Relaxed surfaces of ZnTi2PtIr2 (C2/m)

Miller indices refer to the conventional cell with roughly a = 8.2 Å, b = 4.1 Å, c = 5.4 Å, beta = 101.3°. A slab's termination, or an adsorbate's site, needn't be the most stable one. Unless it was free, the lattice is the bulk crystal's, which may come from another functional.

A (310) slab (10 Ir, 5 Pt, 10 Ti and 5 Zn atoms), relaxed in r2SCAN:
30
Lattice="5.3786 0 0 0.7682 7.3128 0 0 0 23.6898" pbc="T T F"
Zn 0.395 3.68 7.259
Ti 1.798 1.248 7.363
Ti 4.353 6.086 7.375
Ir 4.514 1.219 7.535
Pt 3.085 3.652 7.477
Ir 1.646 6.118 7.523
Pt 2.676 0.018 9.57
Ir 1.196 2.446 9.587
Ti 3.959 2.417 9.613
Ti 2.149 4.879 9.574
Ir 4.882 4.873 9.621
Zn 6.11 7.298 9.637
Ti 1.423 1.008 11.814
Pt 2.689 3.427 11.845
Zn 5.379 3.427 11.845
Ir 1.241 5.887 11.831
Ir 4.137 0.966 11.859
Ti 3.955 5.845 11.876
Ir 0.496 1.98 14.068
Ti 3.23 1.974 14.116
Ti 1.419 4.436 14.077
Ir 4.183 4.407 14.103
Pt 2.702 6.835 14.12
Zn 5.415 6.868 14.053
Ir 3.733 0.735 16.167
Pt 2.294 3.201 16.213
Ir 0.864 5.634 16.154
Ti 1.026 0.767 16.315
Ti 3.581 5.605 16.327
Zn 4.983 3.173 16.431

A (11-2) slab (10 Ir, 5 Pt, 10 Ti and 5 Zn atoms), relaxed in r2SCAN:
30
Lattice="4.545 0 0 -0.0396 8.6447 0 0 0 23.8114" pbc="T T F"
Zn 0.287 8.624 7.255
Ti 0.344 5.821 7.357
Ti 0.337 2.759 7.537
Pt 2.614 4.299 7.533
Ir 2.59 1.361 7.586
Ir 2.586 7.184 7.631
Ir 0.381 4.367 9.549
Ti 2.753 0.087 9.619
Pt 0.383 7.226 9.647
Ir 0.476 1.408 9.732
Zn 2.728 2.887 9.7
Ti 2.667 5.71 9.702
Ti 0.874 3.006 11.783
Ir 3.106 7.242 11.848
Pt 3.162 1.458 11.906
Zn 0.869 5.78 11.906
Ir 3.178 4.319 11.963
Ti 0.865 8.555 12.028
Zn 3.595 0.029 14.112
Ir 1.302 1.508 14.079
Ti 3.617 5.851 14.109
Ti 3.571 2.829 14.192
Pt 1.356 4.335 14.164
Ir 1.358 7.193 14.262
Ir 3.733 1.555 16.225
Ir 3.698 4.377 16.18
Ti 1.442 0.157 16.275
Pt 3.67 7.262 16.279
Ti 1.395 5.74 16.454
Zn 1.452 2.937 16.557

A (001) slab (12 Ir, 6 Pt, 12 Ti and 6 Zn atoms), relaxed in r2SCAN:
36
Lattice="4.0872 0 0 0 8.1193 0 0 0 30.5442" pbc="T T F"
Zn 0 7.673 7.48
Ir 0 2.118 8.476
Ir 2.044 6.373 8.497
Ti 0 4.884 8.826
Ti 2.044 0.776 8.971
Pt 2.044 3.553 9.885
Pt 0 7.485 10.168
Ti 0 1.98 10.885
Ti 2.044 6.009 10.972
Ir 2.044 0.504 11.738
Ir 0 4.555 11.659
Zn 2.044 3.008 12.568
Zn 0 7.04 12.7
Ir 0 1.466 13.603
Ir 2.044 5.495 13.613
Ti 0 4.024 14.245
Ti 2.044 8.096 14.291
Pt 2.044 2.561 15.247
Pt 0 6.564 15.297
Ti 0 1.03 16.254
Ti 2.044 5.102 16.299
Ir 0 3.63 16.931
Ir 2.044 7.659 16.941
Zn 2.044 2.086 17.844
Zn 0 6.118 17.976
Ir 0 0.502 18.806
Ir 2.044 4.57 18.885
Ti 0 3.117 19.572
Ti 2.044 7.145 19.659
Pt 2.044 1.641 20.376
Pt 0 5.572 20.659
Ti 0 0.23 21.573
Ti 2.044 4.241 21.718
Ir 0 2.753 22.048
Ir 2.044 7.008 22.068
Zn 2.044 1.452 23.064

A (100) slab (8 Ir, 4 Pt, 8 Ti and 4 Zn atoms), relaxed in r2SCAN with the first 8 atoms held:
24
Lattice="4.0872 0 0 0 5.3786 0 0 0 29.3629" pbc="T T F"
Ir 0 4.907 12.679
Ti 0 2.184 12.758
Zn 2.044 0.768 14.04
Pt 2.044 3.458 14.04
Ti 0 4.731 15.323
Ir 0 2.008 15.401
Ir 2.044 0.297 16.665
Ti 2.044 2.952 16.744
Ti 0 3.318 7.395
Ir 0 0.707 7.622
Ir 2.044 4.134 8.61
Ti 2.044 1.5 8.72
Zn 0 0.083 10.087
Pt 0 2.787 10.099
Ti 2.044 3.986 11.318
Ir 2.044 1.266 11.434
Zn 0 1.501 18.009
Pt 0 4.218 18.05
Ir 2.044 2.746 19.31
Ti 2.044 0.079 19.362
Ir 0 1.086 20.579
Ti 0 3.619 20.806
Pt 2.044 4.775 21.815
Zn 2.044 2.049 21.978
